Relaxed structures from a DFT study of a stack of amorphous Al2O3 between TiN(001) electrodes

They can include metastable forms and reference structures, such as a clean host or a free molecule. Learned potentials proposed many of the starting structures, and made any amorphous part.

A periodic cell (Al68N65O102Ti65), relaxed in r2SCAN:
300
Lattice="10.79 0 0 0 10.79 0 0.0712 -0.8978 25.9764" pbc="T T T"
N 6.674 0.223 0.048
N 8.293 2.716 0.03
Ti 10.277 3.11 0.021
Ti 1.206 5.698 0.026
N 0.833 7.705 0.02
N 9.119 9.349 0.038
Ti 8.695 0.618 0.067
Ti 2.068 1.44 0.086
Ti 5.501 6.499 0.064
N 7.479 6.909 0.082
Ti 9.508 7.321 0.051
Ti 2.898 8.16 0.096
Ti 7.118 8.98 0.135
Ti 0.349 9.702 0.12
Ti 4.636 10.63 0.095
Ti 1.657 3.56 2.047
N 3.74 3.974 2.043
Ti 3.331 6.045 2.014
Ti 6.65 0.25 2.15
N 8.726 0.649 2.147
Ti 10.793 1.078 2.111
N 2.076 1.483 2.104
Ti 4.147 1.903 2.062
N 6.229 2.314 2.084
Ti 8.307 2.727 2.135
N 10.375 3.142 2.084
Ti 5.819 4.389 2.099
N 7.886 4.797 2.107
Ti 9.954 5.203 2.087
N 1.25 5.629 2.07
N 5.406 6.464 2.113
N 9.551 7.284 2.139
Ti 0.849 7.693 2.124
N 2.91 8.121 2.123
Ti 4.985 8.544 2.097
N 7.061 8.955 2.133
Ti 2.495 10.193 2.089
N 4.571 10.619 2.117
Ti 7.47 6.867 2.153
Ti 9.142 9.354 2.175
N 0.425 9.775 2.152
N 6.649 0.239 4.25
N 10.793 1.068 4.223
Ti 2.077 1.482 4.191
N 4.156 1.902 4.202
Ti 6.234 2.316 4.229
N 8.307 2.726 4.223
Ti 10.379 3.146 4.2
N 1.664 3.558 4.193
Ti 3.738 3.974 4.192
N 5.813 4.387 4.201
Ti 7.886 4.797 4.234
N 9.965 5.213 4.203
Ti 1.262 5.635 4.207
N 3.323 6.044 4.197
Ti 5.383 6.457 4.208
N 7.477 6.875 4.249
Ti 2.912 8.116 4.208
N 4.986 8.536 4.203
Ti 0.426 9.775 4.239
N 2.495 10.196 4.208
Ti 4.559 10.619 4.21
Ti 8.73 0.656 4.258
Ti 9.557 7.28 4.261
N 0.833 7.7 4.251
Ti 7.061 8.951 4.263
N 9.134 9.365 4.278
N 4.564 -0.178 6.31
Ti 10.798 1.07 6.341
N 2.079 1.481 6.297
Ti 4.147 1.913 6.33
N 6.231 2.311 6.304
Ti 8.31 2.72 6.329
N 10.385 3.147 6.343
Ti 1.673 3.569 6.331
N 3.735 3.971 6.286
Ti 5.787 4.382 6.3
N 7.892 4.804 6.326
Ti 9.995 5.227 6.315
N 1.253 5.632 6.321
N 5.393 6.46 6.311
N 2.906 8.115 6.333
Ti 4.976 8.532 6.318
N 7.057 8.949 6.342
N 0.419 9.777 6.346
Ti 2.489 10.196 6.332
Ti 6.646 0.217 6.351
N 8.723 0.651 6.368
Ti 3.318 6.026 6.37
Ti 7.477 6.893 6.359
N 9.553 7.288 6.365
Ti 0.834 7.693 6.375
Ti 9.136 9.364 6.378
Ti 4.487 -0.242 8.341
Ti 2.006 1.418 8.33
Ti 6.3 2.388 8.319
Ti 3.809 3.965 8.324
Ti 7.899 4.754 8.347
Ti 5.396 6.454 8.339
Ti 8.81 0.718 8.408
Ti 10.3 3.183 8.426
N 5.827 4.381 8.433
N 9.961 5.237 8.413
Ti 1.219 5.655 8.358
Ti 9.564 7.227 8.382
Ti 2.951 8.179 8.408
N 4.98 8.532 8.443
Ti 6.975 8.937 8.365
Ti 0.467 9.784 8.381
N 6.64 0.233 8.543
N 10.797 1.069 8.503
N 4.155 1.899 8.505
N 8.314 2.732 8.502
N 1.654 3.574 8.498
N 2.477 10.201 8.482
N 3.356 6.032 8.589
N 7.473 6.865 8.609
N 9.142 9.347 8.593
N 0.82 7.687 8.663
Al 6.576 0.36 10.422
Al 4.13 1.898 10.431
Al 1.637 3.507 10.427
O 3.527 3.888 10.447
O 4.655 -0.054 10.471
O 2.196 1.603 10.462
O 6.096 2.227 10.485
O 10.607 3.568 10.512
Al 3.537 5.878 10.506
Al 7.212 6.814 10.505
O 7.223 8.804 10.515
O 8.517 0.344 10.601
O 7.869 5.003 10.626
O 5.403 6.414 10.627
O 2.82 8.115 10.559
Al 9.139 9.316 10.576
O 0.293 9.609 10.615
O 1.569 5.801 10.75
Al 0.92 7.774 10.696
O 9.674 7.49 10.881
Al 1.226 0.237 11.183
Al 6.833 3.645 11.316
Al 9.372 4.348 11.449
Al 3.777 9.384 11.368
O 8.356 2.896 11.942
O 10.727 1.128 12.04
Al 8.916 1.195 12.124
O 6.628 0.047 12.198
O 4.346 1.897 12.242
O 1.667 3.44 12.236
O 2.478 10.3 12.23
O 3.573 6.012 12.325
Al 6.861 9.001 12.321
O 7.268 7.095 12.374
O 5.058 8.615 12.421
Al 5.345 6.453 12.532
O 8.729 9.172 12.543
O 5.961 4.584 12.57
Al 1.825 5.886 12.563
Al 9.182 7.268 12.747
O 0.959 7.512 12.672
O 9.762 5.45 12.839
Al 3.107 2.787 12.996
Al 0.599 2.292 13.137
Al 5.534 0.955 13.216
O 8.877 0.643 13.849
O 2.054 1.613 13.845
O 1.48 5.028 14.04
Al 2.677 -0.161 14.097
O 4.497 -0.091 14.121
O 6.4 2.163 14.067
Al 5.71 3.705 14.068
O 10.121 2.952 14.163
O 3.914 3.664 14.28
O 5.195 7 14.292
Al 1.31 8.286 14.262
O 2.979 8.767 14.345
Al 8.605 9.685 14.348
Al 4.778 8.82 14.378
Al 10.592 4.679 14.478
O 6.784 9.413 14.515
O 9.305 7.973 14.579
O 0.793 9.98 14.664
Al 9.095 1.68 15.278
O 6.262 4.744 15.391
Al 2.617 4.087 15.472
O 9.405 5.459 15.545
Al 4.933 5.954 15.627
O 0.876 7.168 15.551
O 3.208 5.671 15.941
O 2.683 0.474 15.966
O 0.921 3.959 16.048
O 8.386 -0.111 16.146
Al 9.95 7.141 16.116
Al 0.971 0.089 16.153
Al 7.934 4.721 16.182
Al 6.438 10.089 16.241
O 8.114 2.885 16.283
O 4.908 9.076 16.286
O 10.573 1.427 16.364
O 5.801 1.018 16.629
Al 4.013 1.33 16.753
O 3.464 3.054 16.861
Al 1.818 6.254 16.935
O 5.177 6.539 17.24
O 9.868 8.611 17.237
Al 0.349 2.878 17.275
Al 6.814 2.258 17.415
Al 4.201 8.021 17.532
O 7.751 5.718 17.559
O 2.446 7.821 17.637
O 1.067 -0.594 17.8
O 0.183 6.548 17.759
O 7.056 9.432 17.845
Al 8.78 9.892 17.769
O 6.007 3.655 18.128
Al 0.736 8.4 18.11
Al 6.195 5.454 18.217
O 1.934 4.963 18.277
O 3.83 0.743 18.393
O 1.527 2.204 18.407
O 10.065 3.774 18.376
Al 2.85 3.488 18.585
Al 2.085 0.55 18.676
O 7.9 1.492 18.7
Al 0.216 5.277 19.083
O 4.762 8.101 19.201
Al 8.917 2.84 19.351
Al 6.309 8.893 19.36
O 9.273 9.964 19.515
O 5.468 5.511 19.821
O 0.476 8.324 19.872
O 9.641 6.172 20.025
O 5.731 1.911 20.082
O 3.74 3.322 20.1
O 7.756 3.883 20.135
O 5.76 -0.474 20.176
Al 4.323 0.738 20.208
Al 6.989 0.785 20.198
Al 5.7 3.685 20.156
O 7.542 7.99 20.179
Al 9.434 8.012 20.241
O 2.48 0.232 20.28
O 10.014 1.947 20.419
Al 4.504 6.845 20.517
O 0.914 4.475 20.6
O 2.777 6.731 20.69
Al 9.658 0.247 20.93
Al 8.653 5.117 21.049
Al 1.713 8.043 21.141
Al 0.203 3.061 21.485
O 7.986 0.369 21.576
Al 1.654 5.423 21.934
O 5.358 7.562 21.88
O 0.173 0.04 22.026
Al 2.024 0.38 21.976
O 3.991 1.109 21.983
O 1.73 2.32 22.043
Al 3.776 3.098 22.031
O 5.568 3.703 21.984
Al 7.275 7.691 21.974
O 9.164 8.197 22
O 9.666 4.094 22.066
O 7.489 5.911 22.065
O 2.381 9.32 22.099
O 0.822 6.95 22.227
O 3.227 4.833 22.449
Al 6.606 4.674 23.065
Al 10.348 7.672 23.225
Al 7.409 -0.2 23.28
O 6.836 8.829 23.334
O 0.956 4.417 23.569
Al 5.067 8.161 23.603
Al 4.425 0.885 23.786
O 6.213 0.972 23.828
O 3.566 2.648 23.846
Al 9.794 4.494 23.845
Al 10.729 0.132 23.884
O 1.989 0.358 23.86
O 10.683 2.02 23.931
Al 1.625 2.653 23.913
Al 3.729 5.634 23.92
O 5.483 5.707 23.944
O 3.308 7.399 23.86
Al 2.46 9.2 23.904
O 4.295 9.782 23.905
O 8.97 -0.222 24.018
O 7.974 4.048 23.986
O 9.656 6.294 24.009
O 0.509 8.984 24.003
N 3.383 5.17 25.714
N 4.235 0.976 25.835
N 10.02 4.296 25.832
N 5.136 7.711 25.808
N 10.86 0.146 25.935
N 1.731 2.655 25.862
N 5.886 3.49 25.928
N 2.54 9.276 25.898
Ti 6.375 1.408 25.959
Ti 3.899 3.06 25.955
Ti 7.889 3.877 25.963
